Relaxed structures: Fm-3m CoSi2(110) on F-43m SiGe(110)

3 cells of CoSi2(110) on 3 of SiGe(110), with [1-1-2] along [1-1-2]; the film is strained by +4.2% and +4.2% in the plane and −4.5% along its normal. The learned potential PET-MAD placed the film on the substrate, for up to three pairs of terminations. DFT then relaxed up to 6 Å on each side of the interface, with the rest of the substrate held and the rest of the film rigid, and the same atoms of each slab alone.

The interface (21 Co, 36 Ge, 6 H and 78 Si atoms), relaxed in r2SCAN+rVV10:
141
Lattice="3.9106 5.5305 0 -7.8213 5.5305 0 0 0 50.4" pbc="T T F"
H 0.014 0.519 7.542
H -1.949 3.64 7.512
H 1.962 3.64 7.512
H -3.897 6.05 7.542
H 0.014 6.05 7.542
H -1.949 9.171 7.512
Si 0.007 1.399 8.75
Si -3.903 6.929 8.75
Si 0.007 6.929 8.75
Ge -1.948 2.748 8.765
Ge -5.858 8.278 8.765
Ge -1.948 8.278 8.765
Si -5.86 4.153 10.684
Si -1.95 4.153 10.684
Si 1.961 4.153 10.684
Ge -7.814 5.533 10.685
Ge -3.903 5.533 10.685
Ge 0.007 5.533 10.685
Si 0.003 1.384 12.637
Ge -1.952 2.767 12.639
Si -3.908 6.914 12.637
Si 0.003 6.914 12.637
Ge -5.862 8.297 12.639
Ge -1.952 8.297 12.639
Ge 0 0 14.593
Si -5.866 4.148 14.593
Si -1.955 4.148 14.593
Si 1.955 4.148 14.593
Ge -3.911 5.53 14.593
Ge 0 5.531 14.593
Si 0 1.383 16.549
Ge -1.955 2.765 16.549
Ge 1.955 2.765 16.549
Si -3.911 6.913 16.549
Si 0 6.913 16.549
Ge -1.955 8.296 16.549
Ge 0 0 18.504
Si -5.866 4.148 18.504
Si -1.955 4.148 18.504
Si 1.955 4.148 18.504
Ge -3.911 5.53 18.504
Ge 0 5.531 18.504
Si 0 1.383 20.459
Ge -1.955 2.765 20.459
Ge 1.955 2.765 20.459
Si -3.911 6.913 20.459
Si 0 6.913 20.459
Ge -1.955 8.296 20.459
Ge 0 0 22.414
Si -5.866 4.148 22.414
Si -1.955 4.148 22.414
Si 1.955 4.148 22.414
Ge -3.911 5.53 22.414
Ge 0 5.531 22.414
Si 0 1.383 24.37
Ge -1.955 2.765 24.37
Ge 1.955 2.765 24.37
Si -3.911 6.913 24.37
Si 0 6.913 24.37
Ge -1.955 8.296 24.37
Si -1.963 4.145 26.324
Si 1.944 4.16 26.326
Ge -3.916 5.522 26.311
Ge -0.014 5.53 26.32
Si -1.953 9.668 26.331
Ge -3.905 11.047 26.318
Si -0.011 1.394 28.249
Ge -1.961 2.728 28.249
Si -3.936 6.946 28.225
Ge 1.953 2.775 28.279
Si -0.017 6.899 28.279
Ge -1.959 8.285 28.291
Ge 0.043 0.068 30.219
Ge -0.047 5.475 30.195
Ge -3.842 5.601 30.175
Si -1.946 9.669 30.243
Si -2.041 3.994 30.267
Si 1.92 4.076 30.297
Si -0.453 1.582 32.227
Si -5.429 8.073 32.215
Co -2.283 3.026 32.302
Co 2.922 4.821 32.262
Si 1.025 6.3 32.306
Co -3.594 6.62 32.314
Si -2.986 8.871 32.299
Si -4.148 4.365 32.444
Si -1.735 5.274 32.451
Co 0.975 2.058 33.955
Si 1.603 4.336 34.033
Si -7.472 5.308 34.035
Si -0.898 3.472 34.085
Co -0.313 5.739 34.096
Si -4.97 6.175 34.087
Si -2.231 7.184 34.079
Si 0.261 7.991 34.082
Co -1.652 9.436 34.097
Si -0.349 1.569 35.836
Si -5.523 8.076 35.836
Co -2.267 2.972 35.873
Si -4.177 4.393 35.873
Co 2.93 4.824 35.874
Si -1.698 5.252 35.874
Si 1.058 6.235 35.885
Co -3.606 6.673 35.877
Si -3.02 8.941 35.887
Co 0.975 2.057 37.676
Si -0.904 3.466 37.675
Si 1.55 4.335 37.675
Si -7.422 5.309 37.675
Co -0.329 5.744 37.676
Si -4.968 6.179 37.675
Si -2.208 7.153 37.675
Si 0.246 8.022 37.675
Co -1.632 9.431 37.676
Co -2.285 2.977 39.448
Co 2.929 4.821 39.448
Co -3.589 6.664 39.448
Si -0.401 1.571 39.452
Si -4.166 4.387 39.452
Si -1.704 5.258 39.452
Si 1.048 6.231 39.452
Si -5.47 8.074 39.452
Si -3.008 8.945 39.452
Co 0.974 2.055 41.271
Si -0.908 3.465 41.256
Si 1.554 4.336 41.254
Si -7.426 5.309 41.256
Co -0.329 5.742 41.271
Si -4.964 6.179 41.254
Si -2.212 7.152 41.256
Si 0.25 8.023 41.254
Co -1.633 9.428 41.271
Si -0.487 1.546 42.942
Si -4.087 4.42 42.94
Si -1.791 5.232 42.942
Si 1.128 6.263 42.94
Si -5.39 8.107 42.94
Si -3.094 8.919 42.942
Co -2.287 2.981 42.957
Co 2.928 4.825 42.957
Co -3.59 6.668 42.957

The strained slab of Fm-3m CoSi2(110) alone (21 Co and 42 Si atoms), relaxed in r2SCAN+rVV10:
63
Lattice="3.9106 5.5305 0 -7.8213 5.5305 0 0 0 24" pbc="T T F"
Co -2.294 2.976 6.645
Co 2.92 4.819 6.645
Co -3.597 6.663 6.645
Si -0.478 1.544 6.693
Si -4.11 4.408 6.692
Si -1.781 5.231 6.693
Si 1.104 6.251 6.692
Si -5.413 8.095 6.692
Si -3.085 8.918 6.693
Co 0.965 2.054 8.367
Si -0.934 3.462 8.393
Si 1.561 4.333 8.394
Si -7.452 5.305 8.393
Co -0.338 5.741 8.367
Si -4.956 6.177 8.394
Si -2.238 7.149 8.393
Si 0.258 8.02 8.394
Co -1.642 9.428 8.367
Si -0.402 1.561 10.198
Co -2.293 2.975 10.201
Si -4.185 4.39 10.197
Co 2.921 4.819 10.201
Si -1.705 5.248 10.198
Si 1.03 6.233 10.197
Co -3.597 6.662 10.201
Si -5.488 8.077 10.197
Si -3.009 8.935 10.198
Co 0.966 2.054 12.002
Si -0.914 3.462 12.001
Si 1.541 4.332 12.002
Si -7.431 5.306 12.001
Co -0.338 5.741 12.002
Si -4.977 6.175 12.002
Si -2.217 7.149 12.001
Si 0.237 8.019 12.002
Co -1.641 9.428 12.002
Si -0.41 1.567 13.778
Co -2.294 2.974 13.774
Si -4.176 4.384 13.778
Co 2.92 4.817 13.774
Si -1.713 5.255 13.778
Si 1.039 6.227 13.778
Co -3.598 6.661 13.774
Si -5.479 8.071 13.778
Si -3.017 8.941 13.778
Co 0.965 2.051 15.598
Si -0.917 3.462 15.582
Si 1.545 4.332 15.581
Si -7.435 5.305 15.582
Co -0.338 5.738 15.598
Si -4.973 6.176 15.581
Si -2.221 7.149 15.582
Si 0.241 8.019 15.581
Co -1.642 9.425 15.598
Si -0.496 1.542 17.268
Co -2.296 2.978 17.284
Si -4.096 4.416 17.267
Co 2.919 4.821 17.284
Si -1.8 5.229 17.268
Si 1.119 6.26 17.267
Co -3.599 6.665 17.284
Si -5.399 8.103 17.267
Si -3.103 8.916 17.268
